Relaxed crystal structures

Ti3Bi (R-3c), relaxed in PBEsol:
{"group": "R-3c", "cell": {"a": 7.262, "c": 9.466}, "sites": [["Ti", "18e", 0.7614, 0, 0.25], ["Bi", "6b", 0, 0, 0]]}
